Relaxed surfaces of CaCo7Si3 (I4/mmm)

Miller indices refer to the conventional cell with roughly a = 3.9 Å, c = 36.0 Å. A slab's termination, or an adsorbate's site, needn't be the most stable one. Unless it was free, the lattice is the bulk crystal's, which may come from another functional.

A (107) slab (8 Ca, 56 Co and 24 Si atoms, net moment 74.6 μB), relaxed in r2SCAN with the first 41 atoms held:
88
Lattice="3.9042 0 0 -1.9521 22.8077 0 0 0 29.4363" pbc="T T F"
Si 1.952 8.792 11.793
Co 0 22.367 12.199
Co 0 2.932 12.285
Ca 0 19.232 12.291
Co 0 16.084 12.374
Co 1.952 6.428 12.463
Co 0 9.801 12.549
Co 0 0.703 13.055
Si 1.952 16.996 13.056
Co 1.952 4.095 13.155
Co 0 7.487 13.255
Si 0 14.002 13.254
Co 1.952 1.762 13.847
Co 1.952 21.197 13.762
Co 1.952 14.914 13.937
Co 0 5.259 14.026
Ca 1.952 11.766 14.019
Co 1.952 8.632 14.112
Si 0 22.206 14.517
Si 1.952 19.051 14.594
Co 0 2.926 14.718
Si 0 9.608 14.842
Si 1.952 6.453 14.919
Co 0 20.028 15.325
Co 0 0.593 15.41
Ca 0 16.893 15.417
Co 0 13.745 15.5
Co 1.952 4.089 15.589
Co 0 7.462 15.675
Si 1.952 14.657 16.182
Co 1.952 21.172 16.181
Co 1.952 1.756 16.281
Co 0 5.148 16.381
Si 0 11.663 16.38
Co 1.952 18.858 16.888
Co 0 22.231 16.973
Ca 1.952 9.427 17.145
Co 1.952 12.575 17.063
Co 0 2.92 17.152
Co 1.952 6.292 17.237
Si 0 19.867 17.643
Co 0 3.328 7.699
Si 0 1.097 8.329
Si 1.952 4.313 8.406
Co 0 7.727 8.628
Co 1.952 2.012 9.022
Ca 0 21.681 9.108
Co 0 5.401 9.205
Co 1.952 8.766 9.488
Co 0 18.461 9.459
Co 1.952 6.47 9.835
Co 0 3.097 9.958
Si 1.952 19.41 9.953
Co 0 9.878 10.161
Si 0 16.421 10.192
Co 0 0.758 10.616
Co 1.952 4.139 10.791
Ca 1.952 14.138 10.847
Co 1.952 17.28 10.829
Co 0 7.602 10.913
Co 1.952 10.934 10.96
Si 1.952 1.756 11.359
Si 1.952 21.401 11.441
Co 0 5.274 11.617
Si 0 11.939 11.629
Co 0 0.566 17.821
Si 1.952 16.719 17.83
Si 0 7.251 17.998
Si 1.952 4.103 18.077
Co 0 17.737 18.475
Co 1.952 1.751 18.634
Co 0 11.373 18.606
Ca 0 14.524 18.595
Co 1.952 21.052 18.634
Co 0 5.082 18.828
Si 1.952 12.231 19.242
Co 1.952 18.793 19.249
Co 0 22.238 19.411
Co 0 2.728 19.494
Si 0 9.241 19.485
Co 1.952 10.193 19.978
Co 0 19.942 19.951
Co 0 0.418 20.184
Ca 1.952 6.966 20.333
Co 1.952 3.818 20.414
Si 1.952 1.502 21.028
Si 0 4.738 21.117
Co 0 2.505 21.749

A (101) slab (6 Ca, 42 Co and 18 Si atoms, net moment 56.3 μB), relaxed in r2SCAN with the first 24 atoms held:
66
Lattice="3.9042 0 0 -1.9521 18.3652 0 0 0 26.3932" pbc="T T F"
Si 0 9.796 11.119
Si 0 12.349 11.392
Co 1.952 13.562 11.522
Co 0 14.983 11.674
Co 1.952 16.298 11.814
Co 0 17.743 11.969
Co 0 0.823 12.123
Co 1.952 2.138 12.264
Co 0 3.559 12.416
Si 1.952 4.771 12.545
Si 1.952 7.324 12.818
Co 0 8.456 12.939
Ca 1.952 10.914 13.202
Co 0 13.354 13.463
Si 1.952 14.608 13.597
Co 0 16.09 13.755
Co 1.952 17.535 13.91
Co 1.952 0.615 14.064
Si 0 2.098 14.223
Co 1.952 3.351 14.357
Ca 0 5.792 14.617
Co 1.952 8.249 14.88
Si 0 9.381 15.001
Si 0 11.934 15.274
Si 0 13.078 7.37
Co 1.952 14.134 7.676
Co 0 15.475 7.799
Co 1.952 16.747 8.054
Co 0 18.188 8.065
Co 0 1.219 8.362
Co 1.952 2.569 8.365
Co 0 3.87 8.564
Si 1.952 5.099 8.556
Si 1.952 7.646 8.87
Ca 1.952 11.326 9.105
Co 0 8.665 9.251
Co 0 13.8 9.581
Si 1.952 15.044 9.744
Co 0 16.557 9.871
Co 1.952 17.956 10.032
Co 1.952 1.014 10.158
Si 0 2.5 10.367
Co 1.952 3.747 10.473
Ca 0 6.15 10.664
Co 1.952 8.643 10.984
Co 1.952 13.162 15.432
Co 0 14.596 15.549
Co 1.952 15.902 15.65
Co 0 17.331 15.845
Co 0 0.407 15.962
Co 1.952 1.706 16.139
Co 0 3.121 16.322
Si 1.952 4.348 16.471
Si 1.952 6.849 16.62
Co 0 8 16.787
Ca 1.952 10.526 17.259
Co 0 13.123 17.263
Si 1.952 14.352 17.506
Co 0 15.766 17.628
Co 1.952 17.129 17.746
Co 1.952 0.128 17.916
Si 0 1.535 18.11
Co 1.952 2.787 18.149
Ca 0 5.351 18.623
Co 1.952 7.838 18.557
Si 0 8.657 18.964
